Relaxed point defects in AgTe2In2Sb2Al (P-4m2)

Each is one defect in a periodic cell, named by the atoms that it adds and removes. Nearby atoms may have rearranged, and its site needn't be the most stable one. Unless it was free, the lattice is the bulk crystal's, which may come from another functional.

One In vacancy (Ag8Al8In15Sb16Te16), relaxed in r2SCAN+rVV10:
63
Lattice="8.9852 8.9852 0 -8.9852 8.9852 0 0 17.9703 12.9312" pbc="T T T"
Ag -4.489 4.555 0.03
Ag -0.003 8.923 0.03
Ag 4.496 8.923 0.03
Ag -0.003 13.54 0.03
Ag -0.046 0.249 0.098
Ag -0.046 4.244 0.098
Ag -4.447 9.234 0.098
Ag -4.447 13.229 0.098
Te 0.005 6.641 1.609
Te -4.497 6.837 1.609
Te 0.001 11.231 1.575
Te 4.492 11.231 1.575
Te -4.497 15.626 1.609
Te 0.005 15.822 1.609
Te -4.747 11.231 1.934
Te 0.254 20.217 1.934
In -2.306 11.231 3.224
In -2.186 20.217 3.224
In 2.246 11.231 3.29
In -2.246 15.724 3.328
In 6.739 15.724 3.328
In -6.739 15.473 3.365
In 2.246 15.975 3.365
Sb 2.246 18.404 4.819
Sb 2.246 22.029 4.819
Sb 2.246 13.558 4.921
Sb -6.739 17.89 4.921
Sb -2.249 13.449 4.987
Sb -2.244 17.999 4.987
Sb 6.736 17.999 4.987
Sb -2.244 22.434 4.987
Al 0.014 8.965 6.438
Al 0.014 13.498 6.438
Al 4.479 13.498 6.438
Al -4.506 17.95 6.438
Al 0.08 18.022 6.391
Al 4.413 18.022 6.391
Al 0.08 22.412 6.391
Al 4.413 22.412 6.391
Sb 0.022 11.231 7.916
Sb -4.516 15.684 7.897
Sb 0.024 15.764 7.897
Sb 4.469 15.764 7.897
Sb -4.514 20.217 7.916
Sb 0.024 24.669 7.897
Sb -0.01 20.217 7.955
Sb 4.503 20.217 7.955
In -2.246 15.724 9.575
In 2.246 15.778 9.627
In -6.739 20.217 9.633
In -2.262 20.217 9.616
In 2.246 20.217 9.641
In 6.754 20.217 9.616
In -2.246 24.709 9.575
In 2.246 24.655 9.627
Te -6.739 22.493 11.318
Te -2.243 22.471 11.321
Te 6.736 22.471 11.321
Te -2.25 26.947 11.321
Te 2.246 26.926 11.318
Te 6.742 26.947 11.321
Te 2.246 22.44 11.386
Te -6.739 26.978 11.386
